Relaxed structures: R-3c Al2O3(0001) on R-3 MgPdF6(0001)

2 cells of Al2O3(0001) on 2 of MgPdF6(0001), with [1-210] along [11-20]; the film is strained by +2.3% and +2.3% in the plane and −1.0% along its normal. The learned potential PET-MAD placed the film on the substrate, for up to three pairs of terminations. DFT then relaxed up to 6 Å on each side of the interface, with the rest of the substrate held and the rest of the film rigid, and the same atoms of each slab alone.

The interface (32 Al, 48 F, 8 Mg, 48 O and 8 Pd atoms), relaxed in r2SCAN+rVV10:
144
Lattice="-2.4295 4.208 0 -7.2885 -4.208 0 0 0 48" pbc="T T F"
F -6.688 -0.124 7.448
F -6.54 -2.769 7.512
F -3.874 -1.427 7.477
F -3.978 1.546 7.504
F -1.639 2.712 7.523
F -1.579 -0.012 7.559
Mg -4.817 -2.774 8.436
Pd -7.424 -1.48 8.579
Pd -4.732 2.854 8.583
F -5.697 -1.439 9.65
F -5.665 1.364 9.641
F -8.123 0.014 9.657
F -8.089 -2.795 9.797
F -3.245 -0.092 9.766
F -3.226 2.847 9.771
Mg -4.823 0.008 10.903
Mg -0.026 -0.008 10.942
F -6.415 -2.854 12.04
F -4.123 -1.433 12.04
F -6.468 0.08 12.04
F -1.609 0.08 12.04
F -3.986 1.354 12.04
F -1.694 2.775 12.04
Pd -4.859 -2.805 13.156
Pd -2.429 1.403 13.156
F -5.679 -1.482 14.271
F -8.024 0.031 14.271
F -3.165 0.031 14.271
F -5.732 1.451 14.271
F -0.874 1.451 14.271
F -3.25 2.726 14.271
Mg -7.289 -1.403 15.409
Mg -2.429 -1.403 15.409
F -6.553 -2.836 16.547
F -8.898 -1.323 16.547
F -4.039 -1.323 16.547
F -6.415 -0.049 16.547
F -1.556 -0.049 16.547
F -4.123 1.372 16.547
Pd -4.859 0 17.662
Pd 0 0 17.662
F -5.593 -1.371 18.777
F -8.173 0.05 18.787
F -3.297 0.056 18.766
F -5.694 1.306 18.785
F -0.808 1.336 18.765
F -3.162 2.836 18.775
Mg -2.398 1.403 19.913
Mg -4.891 -2.801 19.959
F -3.947 -1.387 21.014
F -1.583 -0.043 21.036
F -4.042 1.423 21.024
F -6.588 -2.739 21.074
F -8.912 -1.371 21.088
F -6.552 -0.064 21.075
Pd -4.79 2.796 22.126
Pd -7.37 -1.393 22.225
F -3.147 0.049 23.187
F -5.727 1.414 23.154
F -5.677 -1.545 23.257
F -8.003 0.124 23.348
F -0.973 1.464 23.341
F -3.217 2.682 23.278
Mg -4.846 -0.016 24.132
Al -2.356 1.487 24.733
Al -7.444 1.299 24.807
O -4.143 -1.406 25.382
O -6.397 -0.003 25.437
O -4.081 1.32 25.396
O -6.586 -2.833 25.518
O -8.957 -1.309 25.505
O -1.643 0.022 25.469
Al -2.466 -1.417 26.233
Al -7.331 -1.384 26.317
Al -0.07 0.009 26.563
Al -4.898 0.01 26.76
O -8.068 -2.692 27.589
O -5.829 -1.373 27.589
O -8.07 -0.102 27.569
O -3.24 -0.118 27.571
O -5.641 1.521 27.555
O -3.429 2.815 27.55
Al -4.911 -2.804 28.387
Al -2.471 1.423 28.368
Al -7.343 -1.393 28.905
Al -2.467 -1.388 28.883
O -6.389 -2.793 29.708
O -4.163 -1.511 29.708
O -6.591 0.129 29.707
O -1.732 0.129 29.707
O -3.959 1.415 29.708
O -1.734 2.697 29.708
Al -4.904 0.012 30.522
Al -0.045 0.012 30.522
Al -4.905 -2.793 31.03
Al -2.475 1.415 31.03
O -5.645 -1.272 31.845
O -8.28 0.01 31.844
O -3.421 0.01 31.844
O -5.647 1.297 31.846
O -0.788 1.297 31.846
O -3.216 2.936 31.845
Al -7.334 -1.391 32.66
Al -2.475 -1.391 32.66
Al -4.905 0.011 33.167
Al -0.046 0.011 33.167
O -6.591 -2.676 33.982
O -8.818 -1.391 33.983
O -3.959 -1.391 33.983
O -6.593 -0.109 33.983
O -1.734 -0.109 33.983
O -4.162 1.532 33.982
Al -4.904 -2.794 34.797
Al -2.475 1.414 34.797
Al -7.334 -1.391 35.305
Al -2.475 -1.391 35.305
O -5.647 -1.509 36.121
O -8.075 0.131 36.12
O -3.216 0.131 36.12
O -5.85 1.413 36.119
O -0.991 1.413 36.119
O -3.218 2.699 36.121
Al -4.904 0.011 36.945
Al -0.045 0.011 36.945
Al -4.905 -2.794 37.413
Al -2.475 1.414 37.413
O -6.574 -2.895 38.279
O -4.158 -1.297 38.279
O -6.413 0.02 38.28
O -1.554 0.02 38.28
O -4.145 1.313 38.279
O -1.728 2.911 38.279
Al -7.335 -1.391 39.274
Al -2.476 -1.391 39.274
Al -4.904 0.012 39.55
Al -0.045 0.012 39.55
O -8.064 -2.753 40.394
O -5.789 -1.343 40.392
O -8.148 -0.079 40.393
O -3.289 -0.079 40.393
O -5.634 1.455 40.394
O -3.36 2.865 40.392
Al -4.905 -2.795 40.537
Al -2.475 1.413 40.537

The strained slab of R-3c Al2O3(0001) alone (32 Al and 48 O atoms), relaxed in r2SCAN+rVV10:
80
Lattice="-2.4295 4.208 0 -7.2885 -4.208 0 0 0 28.8" pbc="T T F"
Al -4.905 -2.792 6.835
Al -2.475 1.416 6.835
O -6.606 -2.833 6.917
O -8.948 -1.298 6.917
O -4.089 -1.298 6.917
O -6.448 -0.037 6.917
O -1.589 -0.038 6.917
O -4.177 1.375 6.917
Al -7.334 -1.389 7.752
Al -2.475 -1.39 7.752
Al -4.905 0.013 8.028
Al -0.046 0.013 8.028
O -8.096 -2.69 9.031
O -5.827 -1.399 9.032
O -8.08 -0.08 9.033
O -3.221 -0.08 9.032
O -5.666 1.518 9.032
O -3.398 2.809 9.032
Al -4.905 -2.792 9.905
Al -2.475 1.416 9.905
Al -7.335 -1.39 10.361
Al -2.476 -1.39 10.361
O -6.389 -2.792 11.195
O -4.164 -1.51 11.195
O -6.592 0.131 11.193
O -1.732 0.131 11.193
O -3.96 1.416 11.195
O -1.734 2.698 11.195
Al -4.905 0.013 12.009
Al -0.046 0.013 12.009
Al -4.905 -2.792 12.517
Al -2.476 1.416 12.517
O -5.646 -1.27 13.332
O -8.28 0.012 13.331
O -3.421 0.012 13.331
O -5.648 1.298 13.332
O -0.789 1.298 13.332
O -3.216 2.938 13.332
Al -7.334 -1.389 14.147
Al -2.475 -1.389 14.147
Al -4.905 0.013 14.654
Al -0.046 0.013 14.654
O -6.592 -2.674 15.469
O -8.819 -1.389 15.47
O -3.96 -1.389 15.47
O -6.593 -0.107 15.47
O -1.734 -0.107 15.47
O -4.162 1.534 15.469
Al -4.905 -2.792 16.284
Al -2.475 1.416 16.284
Al -7.335 -1.389 16.792
Al -2.476 -1.389 16.792
O -5.648 -1.507 17.607
O -8.075 0.133 17.607
O -3.216 0.133 17.607
O -5.851 1.414 17.606
O -0.992 1.415 17.606
O -3.218 2.701 17.607
Al -4.905 0.013 18.432
Al -0.046 0.013 18.432
Al -4.905 -2.792 18.9
Al -2.476 1.416 18.9
O -6.575 -2.893 19.766
O -4.158 -1.295 19.766
O -6.413 0.022 19.767
O -1.554 0.022 19.767
O -4.145 1.315 19.766
O -1.729 2.913 19.766
Al -7.335 -1.389 20.761
Al -2.476 -1.389 20.761
Al -4.905 0.013 21.037
Al -0.046 0.013 21.037
O -8.064 -2.752 21.88
O -5.79 -1.341 21.879
O -8.149 -0.078 21.879
O -3.29 -0.078 21.879
O -5.635 1.456 21.88
O -3.36 2.867 21.879
Al -4.905 -2.793 22.024
Al -2.476 1.415 22.024
